Relaxed surfaces of Nb9O16Ba4H (Cmmm)

Miller indices refer to the conventional cell with roughly a = 5.9 Å, b = 46.0 Å, c = 5.9 Å. A slab's termination, or an adsorbate's site, needn't be the most stable one. Unless it was free, the lattice is the bulk crystal's, which may come from another functional.

A (010) slab (8 Ba, 2 H, 18 Nb and 32 O atoms), relaxed in r2SCAN:
60
Lattice="5.9209 0 0 0 5.9204 0 0 0 36.3371" pbc="T T F"
O 2.96 0 7.934
O 0 2.96 7.939
Ba 0 0 8.07
Ba 2.96 2.96 8.071
O 1.479 1.481 9.917
O 4.442 1.481 9.917
O 1.479 4.439 9.917
O 4.442 4.439 9.917
Nb 2.96 0 9.973
Nb 0 2.96 9.995
O 0 0 12.05
H 2.96 0 12.038
Nb 1.475 1.486 12.049
Nb 4.446 1.486 12.049
O 2.96 2.96 12.05
Nb 1.475 4.435 12.049
Nb 4.446 4.435 12.049
Nb 0 2.96 14.048
Nb 2.96 0 14.072
O 1.479 1.481 14.165
O 4.442 1.481 14.165
O 1.479 4.439 14.165
O 4.442 4.439 14.165
Ba 0 0 16.12
Ba 2.96 2.96 16.12
O 2.96 0 16.194
O 0 2.96 16.198
Nb 2.96 0 18.169
O 1.481 1.479 18.169
O 4.44 1.479 18.169
Nb 0 2.96 18.169
O 1.481 4.441 18.169
O 4.44 4.441 18.169
O 2.96 0 20.143
O 0 2.96 20.139
Ba 0 0 20.217
Ba 2.96 2.96 20.217
O 1.479 1.481 22.172
O 4.442 1.481 22.172
O 1.479 4.439 22.172
O 4.442 4.439 22.172
Nb 2.96 0 22.265
Nb 0 2.96 22.289
O 0 0 24.287
H 2.96 0 24.3
Nb 1.475 1.486 24.288
Nb 4.446 1.486 24.288
O 2.96 2.96 24.288
Nb 1.475 4.435 24.288
Nb 4.446 4.435 24.288
Nb 0 2.96 26.342
Nb 2.96 0 26.364
O 1.479 1.481 26.42
O 4.442 1.481 26.42
O 1.479 4.439 26.42
O 4.442 4.439 26.42
Ba 0 0 28.267
Ba 2.96 2.96 28.266
O 2.96 0 28.403
O 0 2.96 28.398

A (010) slab with Ba2Nb9O16H beyond the crystal's formula (30 Ba, 8 H, 72 Nb and 128 O atoms), relaxed in r2SCAN:
238
Lattice="8.3731 0 0 -0.0008 8.3731 0 0 0 59.3498" pbc="T T F"
Ba 4.183 0.003 8.008
Ba 8.372 0.001 8.023
O 1.92 1.917 7.987
O 6.447 1.926 7.982
Ba 8.369 4.19 8.008
O 1.922 6.45 7.982
O 6.455 6.453 7.987
O 4.183 2.037 9.919
Nb 2.113 2.115 9.913
Nb 6.259 2.114 9.901
O 2.034 4.185 9.918
O 6.336 4.19 9.919
Nb 2.111 6.261 9.901
O 4.188 6.339 9.918
Nb 6.257 6.26 9.913
O 2.11 0.002 9.961
O 6.261 0 9.961
O 0 2.112 9.961
O 8.37 6.263 9.961
Nb 2.091 0.006 12.046
O 8.372 0.001 12.041
Nb 0.004 2.093 12.046
H 6.267 2.106 12.015
H 2.103 6.269 12.015
Nb 8.366 6.282 12.046
Nb 6.279 8.369 12.046
O 4.186 0.001 12.064
Nb 4.179 2.094 12.052
Nb 2.092 4.182 12.052
O 4.185 4.188 12.052
Nb 6.278 4.194 12.052
O 8.372 4.188 12.064
Nb 4.191 6.281 12.052
Nb 2.09 2.092 14.052
Nb 6.28 2.093 14.072
Nb 2.09 6.282 14.072
Nb 6.281 6.283 14.052
O 2.093 0.002 14.178
O 6.278 -0.001 14.177
O 0 2.095 14.177
O 4.184 2.095 14.172
O 2.093 4.186 14.172
O 6.277 4.189 14.172
O 4.187 6.28 14.172
O 8.37 6.28 14.178
Ba -0.001 0.001 16.12
Ba 4.186 0.001 16.119
Ba -0.001 4.187 16.119
Ba 4.185 4.187 16.119
O 2.094 2.096 16.2
O 6.277 2.096 16.194
O 2.094 6.279 16.194
O 6.277 6.279 16.2
O 6.279 0.002 18.17
Nb 2.092 2.094 18.17
O 4.187 2.094 18.171
Nb 6.279 2.094 18.17
O 8.371 2.094 18.17
O 2.092 4.189 18.171
O 6.279 4.186 18.171
O 0 6.281 18.17
Nb 2.092 6.28 18.17
O 4.184 6.28 18.171
Nb 6.279 6.28 18.17
O 2.092 8.372 18.17
O 2.092 2.094 20.14
O 6.279 2.094 20.143
O 2.092 6.281 20.143
O 6.279 6.28 20.14
Ba 0 0 20.217
Ba 4.186 0 20.217
Ba -0.001 4.187 20.217
Ba 4.186 4.187 20.217
O 2.093 0.002 22.172
O 0.001 2.094 22.172
O 4.184 2.094 22.172
O 2.093 4.185 22.172
O 6.279 4.189 22.172
O 4.187 6.28 22.172
O 8.37 6.28 22.172
O 6.279 8.372 22.172
Nb 2.093 2.094 22.287
Nb 6.279 2.094 22.263
Nb 2.092 6.28 22.263
Nb 6.279 6.28 22.287
O 0 0 24.283
Nb 2.093 0.009 24.291
O 4.186 0 24.283
Nb 0.008 2.094 24.291
Nb 4.178 2.094 24.291
H 6.279 2.094 24.301
O -0.001 4.187 24.283
Nb 2.093 4.179 24.291
O 4.186 4.187 24.283
Nb 6.279 4.195 24.291
H 2.092 6.28 24.301
Nb 4.194 6.28 24.291
Nb 8.364 6.28 24.291
Nb 6.279 8.365 24.291
Nb 2.093 2.094 26.332
Nb 6.279 6.28 26.332
O 2.093 0.002 26.408
O 0.001 2.093 26.408
O 4.184 2.094 26.408
Nb 6.279 2.094 26.354
O 2.093 4.185 26.408
O 6.279 4.189 26.408
Nb 2.092 6.28 26.354
O 4.187 6.28 26.408
O 8.37 6.28 26.408
O 6.279 8.372 26.408
Ba 0 0 28.295
Ba 4.186 0 28.301
Ba -0.001 4.187 28.301
Ba 4.186 4.187 28.295
O 2.093 2.093 28.436
O 6.279 2.093 28.436
O 2.092 6.28 28.436
O 6.279 6.28 28.436
O 0 0 30.914
O 4.187 0 30.914
O 0 4.186 30.914
O 4.186 4.186 30.914
Ba 2.093 2.093 31.049
Ba 6.279 6.28 31.049
Ba 6.28 2.093 31.055
Ba 2.093 6.28 31.055
O 2.095 -0.001 32.941
O 6.278 0 32.942
O 0 2.095 32.942
O 4.187 2.091 32.942
O 2.091 4.187 32.941
O 6.281 4.186 32.942
O 0 6.278 32.941
O 4.186 6.281 32.941
Nb 0 0 32.996
Nb 4.187 0 33.018
Nb 0 4.186 33.018
Nb 4.186 4.186 32.996
H 0 0 35.049
H 4.186 4.186 35.049
Nb 2.102 0 35.059
Nb 6.272 0 35.059
Nb 0 2.101 35.059
O 2.093 2.093 35.067
Nb 4.187 2.085 35.059
O 6.28 2.093 35.067
Nb 2.085 4.186 35.059
Nb 6.288 4.186 35.059
Nb 0 6.271 35.059
O 2.093 6.28 35.067
Nb 4.186 6.288 35.059
O 6.28 6.28 35.067
Nb 0 0 37.087
Nb 4.187 0 37.063
Nb 0 4.186 37.063
Nb 4.187 4.186 37.087
O 2.096 0 37.178
O 6.278 0 37.178
O 0 2.095 37.178
O 4.187 2.091 37.178
O 2.091 4.186 37.178
O 6.282 4.186 37.178
O 0 6.278 37.178
O 4.186 6.281 37.178
Ba 2.094 2.093 39.133
Ba 6.28 2.093 39.133
Ba 2.093 6.279 39.132
Ba 6.28 6.279 39.133
O 0.001 -0.001 39.207
O 4.187 -0.001 39.21
O 0 4.186 39.21
O 4.186 4.186 39.207
Nb 0.001 -0.001 41.18
O 2.092 -0.001 41.18
Nb 4.187 -0.001 41.179
O 6.282 -0.001 41.179
O 0 2.091 41.179
O 4.187 2.094 41.179
Nb 0 4.186 41.179
O 2.095 4.186 41.18
Nb 4.187 4.186 41.18
O 6.278 4.186 41.179
O 0 6.281 41.18
O 4.186 6.278 41.18
O 4.189 0.001 43.15
O 8.371 4.184 43.15
O 8.372 0.001 43.156
Ba 2.094 2.093 43.231
Ba 6.28 2.093 43.231
O 4.188 4.184 43.156
Ba 2.093 6.279 43.23
Ba 6.28 6.279 43.231
O 2.096 0 45.172
O 6.279 0 45.178
O 0 2.094 45.178
O 4.188 2.091 45.178
O 2.092 4.185 45.172
O 6.282 4.184 45.178
O 0 6.277 45.172
O 4.187 6.28 45.172
Nb 0.003 4.188 45.298
Nb 4.185 4.187 45.278
Nb 0.002 8.371 45.278
Nb 4.184 8.37 45.298
H 8.363 0.011 47.335
Nb 0.001 2.098 47.298
O 2.094 2.092 47.286
Nb 4.187 2.086 47.298
O 6.281 2.092 47.297
Nb 2.089 4.187 47.304
H 4.198 4.174 47.335
Nb 6.286 4.185 47.298
Nb 0.002 6.274 47.304
O 2.094 6.279 47.308
Nb 4.186 6.284 47.304
O 6.28 6.279 47.286
Nb 2.099 8.371 47.304
Nb 6.274 8.372 47.298
O 2.096 0.016 49.388
Nb 4.209 0.02 49.437
Nb 8.354 0.019 49.449
O 0.059 2.095 49.432
O 4.13 2.089 49.431
O 2.093 4.168 49.389
Nb 4.207 4.166 49.449
O 6.283 4.243 49.431
Nb 8.353 4.164 49.437
O 4.205 6.28 49.389
O 8.356 6.278 49.388
O 6.277 8.314 49.432
Ba 2.096 2.09 51.341
Ba 2.094 6.279 51.326
Ba 6.283 6.276 51.341
O 0.173 4.362 51.363
O 4.019 4.354 51.368
O 0.169 8.203 51.368
O 4.01 8.2 51.363

A (010) slab with Ba6Nb4O16 beyond the crystal's formula (22 Ba, 4 H, 40 Nb and 80 O atoms), relaxed in r2SCAN:
146
Lattice="8.3731 0 0 -0.0008 8.3731 0 0 0 42.9142" pbc="T T F"
O 4.349 4.349 8.033
O 8.206 4.353 8.037
O 4.354 8.205 8.036
O 8.21 8.211 8.033
Ba 6.281 2.092 8.073
Ba 2.094 6.278 8.073
Ba 6.28 6.279 8.119
Nb 0.032 0.03 9.894
Nb 4.154 0.033 9.9
O 4.223 2.092 9.926
O 8.339 2.093 9.926
Nb 0.035 4.151 9.9
O 2.094 4.221 9.926
Nb 4.156 4.154 9.894
O 2.093 8.337 9.926
O 6.284 0.031 10.014
O 6.277 4.154 10.013
O 0.032 6.283 10.013
O 4.155 6.276 10.014
O 0.024 0.023 11.929
O 4.167 0.02 11.924
Ba 2.094 2.092 11.934
O 0.02 4.166 11.924
O 4.163 4.162 11.929
Ba 6.28 2.092 12.001
Ba 2.094 6.279 12.001
Ba 6.28 6.279 11.974
Nb 0.003 0.002 14.034
O 2.096 0.002 13.959
O 0.003 2.095 13.958
O 4.184 2.09 13.959
O 2.091 4.184 13.958
Nb 4.184 4.183 14.034
O 6.281 4.187 13.954
O -0.001 6.278 13.954
O 4.187 6.281 13.954
O 6.278 8.372 13.954
Nb 4.186 0.001 14.057
Nb 0.002 4.184 14.057
H 0 -0.001 16.078
Nb 2.101 0 16.072
Nb 6.273 -0.001 16.069
Nb 0 2.1 16.072
O 2.094 2.093 16.074
Nb 4.187 2.086 16.072
O 6.28 2.093 16.069
Nb 2.086 4.186 16.072
H 4.187 4.186 16.078
Nb 6.287 4.186 16.069
Nb 0 6.272 16.069
O 2.093 6.279 16.069
Nb 4.187 6.287 16.069
O 6.28 6.279 16.069
Nb 0 -0.001 18.136
Nb 4.187 -0.001 18.114
Nb -0.001 4.187 18.114
Nb 4.187 4.187 18.136
O 6.278 0 18.189
O -0.001 2.095 18.191
O 4.188 2.091 18.191
O 2.091 4.187 18.191
O 6.281 4.186 18.189
O 0 6.278 18.189
O 4.186 6.281 18.189
O 2.095 8.372 18.191
Ba 2.093 2.093 20.082
Ba 6.28 2.093 20.077
Ba 2.093 6.28 20.077
Ba 6.279 6.28 20.083
O 0 -0.001 20.217
O 4.187 -0.001 20.218
O -0.001 4.187 20.218
O 4.187 4.187 20.217
O 2.092 2.094 22.696
O 6.28 2.094 22.697
O 2.092 6.28 22.697
O 6.28 6.28 22.696
Ba 0 0 22.838
Ba 4.186 0 22.832
Ba -0.001 4.187 22.832
Ba 4.186 4.187 22.838
O 2.092 0.002 24.723
O 0.001 2.094 24.725
O 4.184 2.094 24.723
O 2.092 4.185 24.725
O 6.279 4.189 24.725
O 4.187 6.279 24.723
O 8.37 6.28 24.725
O 6.28 8.372 24.723
Nb 2.092 2.094 24.8
Nb 6.28 2.094 24.778
Nb 2.092 6.28 24.778
Nb 6.279 6.28 24.8
O 0 0 26.845
Nb 2.093 0.007 26.842
O 4.186 0 26.84
Nb 0.007 2.094 26.845
Nb 4.179 2.093 26.842
H 6.28 2.094 26.836
O -0.001 4.187 26.845
Nb 2.092 4.18 26.845
O 4.186 4.187 26.845
Nb 6.279 4.194 26.845
H 2.092 6.28 26.836
Nb 4.193 6.281 26.842
Nb 8.365 6.28 26.845
Nb 6.278 8.366 26.842
Nb 2.094 2.092 28.857
Nb 6.276 2.091 28.88
Nb 2.095 6.283 28.88
Nb 6.277 6.282 28.857
O 2.095 0.003 28.956
O 0.001 2.095 28.96
O 4.183 2.091 28.956
O 2.092 4.186 28.96
O 6.28 4.188 28.96
O 4.188 6.283 28.956
O 8.371 6.279 28.96
O 6.276 8.371 28.956
Ba -0.001 0.001 30.914
Ba -0.001 4.187 30.94
Ba 4.185 4.187 30.914
Ba 4.186 0.001 30.98
O 2.113 2.074 30.99
O 6.255 2.07 30.985
O 2.116 6.304 30.985
O 6.258 6.301 30.991
O 8.369 2.063 32.901
O 2.123 4.191 32.901
O 6.247 4.184 32.901
O 0.002 6.312 32.901
O 2.057 0.001 32.988
O 6.314 0.001 32.988
Nb 2.126 2.06 33.014
O 4.185 2.13 32.988
Nb 6.248 2.063 33.02
O 4.185 6.246 32.988
Nb 2.122 6.312 33.02
Nb 6.244 6.315 33.014
Ba 8.372 0.001 34.841
Ba 4.185 4.188 34.841
Ba 8.372 4.188 34.795
O 1.925 2.262 34.878
O 6.442 2.256 34.882
O 1.93 6.118 34.882
O 6.446 6.113 34.878
